Relaxed structures from a DFT study of the aqueous equilibrium [WO2(C6H6O7)(OH)]⁻ ⇌ [WO2(C6H5O7)(OH)]²⁻ + H⁺; ligand, in any protonation state: citrate

They can include metastable forms and fragments. Learned potentials proposed many of the starting structures.

A dissolved species (6 C, 6 H, 10 O and 1 W atoms, charge -2, singlet), relaxed in B3LYP-D4 in a continuum of water:
23
pbc="F F F"
W 0.657 -2.072 -1.494
O 0.37 -1.339 0.3
C -0.19 -0.059 0.489
C 0.921 1 0.357
C 1.747 0.943 -0.926
O 1.653 -0.089 -1.688
O 2.5 1.897 -1.183
C -0.82 -0.051 1.9
C -1.25 1.279 2.499
O -1.987 2.086 1.76
O -0.964 1.585 3.649
C -1.236 0.143 -0.635
O -2.121 1.023 -0.539
O -1.091 -0.622 -1.635
H 1.622 0.861 1.196
H 0.511 2.016 0.448
H -1.708 -0.706 1.894
H -0.085 -0.491 2.585
O 0.705 -1.833 -3.42
O -0.486 -3.396 -1.501
O 2.188 -2.848 -1.151
H -2.111 1.712 0.813
H 1.176 -1.037 -3.716

A dissolved species (6 C, 8 H, 11 O and 1 W atoms, charge -2, singlet), relaxed in B3LYP-D4 in a continuum of water:
26
pbc="F F F"
W -1.524 -0.536 1.927
O -1.198 0.258 0.174
C 0.084 0.523 -0.358
C 0.093 0.224 -1.861
C -0.199 -1.218 -2.283
O -0.6 -1.398 -3.458
O 0.027 -2.15 -1.449
C 0.377 2.031 -0.104
C 1.571 2.686 -0.78
O 2.719 2.031 -0.839
O 1.499 3.823 -1.225
C 1.093 -0.324 0.448
O 2.305 -0.312 0.155
O 0.605 -0.934 1.456
H -0.625 0.898 -2.351
H 1.083 0.464 -2.279
H -0.513 2.59 -0.417
H 0.502 2.194 0.98
O -1.212 -1.957 3.212
O -1.139 0.843 2.927
O -3.27 -0.558 1.869
O -1.639 -2.441 0.54
H 2.646 1.085 -0.48
H -0.294 -2.205 3.398
H -1.402 -3.249 1.02
H -0.987 -2.366 -0.22

A dissolved species (6 C, 8 H, 11 O and 1 W atoms, charge -2, singlet), relaxed in B3LYP-D4 in a continuum of water:
26
pbc="F F F"
W 0.693 1.651 -1.909
O 0.821 0.085 -0.76
C 0.099 -0.103 0.437
C 1.053 0.084 1.639
C 2.161 -0.967 1.706
O 1.825 -2.132 2.122
O 3.321 -0.662 1.363
C -0.587 -1.49 0.327
C -1.332 -2.001 1.55
O -0.607 -2.396 2.574
O -2.556 -2.085 1.578
C -0.974 1.009 0.517
O -1.783 1.055 1.444
O -0.917 1.855 -0.457
H 1.502 1.083 1.552
H 0.467 0.051 2.568
H 0.196 -2.219 0.073
H -1.298 -1.45 -0.507
O -0.397 2.961 -2.836
O 1.831 2.702 -1.111
O 1.57 1.01 -3.281
O -1.088 0.201 -2.82
H 0.436 -2.296 2.401
H -1.126 3.368 -2.344
H -1.478 0.587 -3.621
H -1.832 0.1 -2.205

A dissolved species (6 C, 6 H, 10 O and 1 W atoms, charge -2, singlet), relaxed in B3LYP-D4 in a continuum of water:
23
pbc="F F F"
W 0.485 0.718 2.496
O 1.105 0.631 0.64
C 0.257 0.186 -0.395
C 0.309 -1.35 -0.466
C 0.034 -2.08 0.847
O -0.023 -1.406 1.937
O -0.115 -3.316 0.81
C 0.766 0.833 -1.703
C 0.24 0.301 -3.025
O -1.066 0.166 -3.168
O 0.991 0.042 -3.957
C -1.178 0.643 -0.027
O -2.081 0.678 -0.89
O -1.343 0.943 1.196
H 1.321 -1.642 -0.793
H -0.394 -1.735 -1.219
H 0.547 1.914 -1.674
H 1.857 0.715 -1.717
O -0.869 0.346 3.828
O 1.898 0.115 3.33
O 0.611 2.455 2.68
H -1.556 0.383 -2.297
H -1.797 0.458 3.567

A dissolved species with 12 outer waters (6 C, 30 H, 22 O and 1 W atoms, charge -2, singlet), relaxed in B3LYP-D4 in a continuum of water:
59
pbc="F F F"
W -0.276 -1.787 -0.494
O -0.093 -0.923 1.253
C -0.681 0.332 1.522
C 0.253 1.444 1.011
C 0.718 1.322 -0.432
O 0.511 0.24 -1.086
O 1.329 2.296 -0.92
C -0.898 0.416 3.048
C -1.112 1.805 3.615
O -2.14 2.5 3.163
O -0.38 2.276 4.478
C -2.014 0.374 0.746
O -2.928 1.155 1.083
O -2.062 -0.426 -0.241
H 1.163 1.441 1.632
H -0.21 2.434 1.128
H -1.765 -0.205 3.324
H -0.01 -0.005 3.528
O -0.795 -1.692 -2.354
O -1.254 -3.174 -0.071
O 1.347 -2.437 -0.549
H -2.577 2.023 2.385
H -0.768 -0.815 -2.769
O -5.575 0.696 0.298
H -5.947 1.533 -0.02
H -4.653 0.915 0.564
O 3.957 1.653 0.134
H 3.892 0.692 -0.085
H 3.146 2.033 -0.254
O 2.417 -0.209 -3.106
H 2.605 0.706 -3.411
H 1.681 -0.075 -2.466
O 3.941 2.578 2.704
H 3.702 3.511 2.597
H 3.941 2.207 1.785
O 2.506 2.556 -3.39
H 3.358 2.985 -3.217
H 2.07 2.488 -2.506
O 2.398 -1.102 2.643
H 2.314 -0.34 3.258
H 1.575 -1.079 2.115
O 2.311 1.132 4.38
H 1.43 1.549 4.442
H 2.844 1.72 3.793
O 3.767 -0.961 -0.774
H 3.499 -0.687 -1.68
H 2.993 -1.491 -0.49
O -2.799 -4.283 -3.8
H -3.421 -4.933 -4.159
H -3.17 -4.046 -2.914
O -3.758 -3.572 -1.308
H -4.085 -2.649 -1.43
H -2.918 -3.462 -0.811
O -4.371 -0.888 -1.698
H -4.998 -0.416 -1.108
H -3.506 -0.67 -1.287
O 1.253 -2.516 -4.212
H 0.484 -2.457 -3.612
H 1.763 -1.713 -3.974

A dissolved species with 12 outer waters (6 C, 30 H, 22 O and 1 W atoms, charge -2, singlet), relaxed in B3LYP-D4 in a continuum of water:
59
pbc="F F F"
W 0.658 -1.604 -0.838
O -0.262 -1.265 0.858
C -0.976 -0.073 1.081
C 0.003 1.036 1.518
C 1.238 1.187 0.644
O 1.446 0.367 -0.31
O 2.04 2.117 0.89
C -2.024 -0.371 2.176
C -2.743 0.8 2.818
O -3.292 1.709 2.039
O -2.855 0.889 4.038
C -1.619 0.307 -0.272
O -2.589 1.09 -0.335
O -1.053 -0.207 -1.289
H 0.356 0.803 2.536
H -0.499 2.013 1.57
H -2.795 -1.038 1.755
H -1.51 -0.915 2.977
O 1.28 -1.061 -2.543
O -0.316 -2.973 -1.363
O 2.093 -2.35 -0.117
H -3.089 1.524 1.058
H 1.775 -0.215 -2.715
O 1.564 3.846 2.976
H 2.352 4.407 3.022
H 1.739 3.229 2.225
O -0.713 -5.214 0.232
H -0.621 -4.449 -0.38
H -0.837 -5.981 -0.347
O -3.118 -2.734 -0.837
H -3.288 -3.519 -0.296
H -2.16 -2.786 -1.037
O -0.08 2.052 -2.798
H -0.389 1.271 -2.299
H 0.873 1.872 -2.953
O 4.571 -1.147 -0.743
H 3.711 -1.578 -0.543
H 4.79 -1.444 -1.639
O 2.974 -1.241 2.363
H 2.642 -1.607 1.518
H 3.264 -0.346 2.136
O 1.928 -4.849 1.168
H 2.067 -3.977 0.742
H 1.014 -5.084 0.896
O 2.574 1.253 -3.066
H 3.091 1.291 -3.884
H 3.207 1.45 -2.322
O 4.183 1.621 -0.907
H 4.348 0.656 -0.786
H 3.484 1.835 -0.248
O -4.29 3.032 5.113
H -3.796 2.292 4.694
H -4.669 3.521 4.368
O -1.915 1.844 -4.793
H -2.052 2.716 -5.194
H -1.175 1.971 -4.146
O -3.906 1.298 -2.856
H -3.226 1.49 -3.539
H -3.407 1.237 -2.015
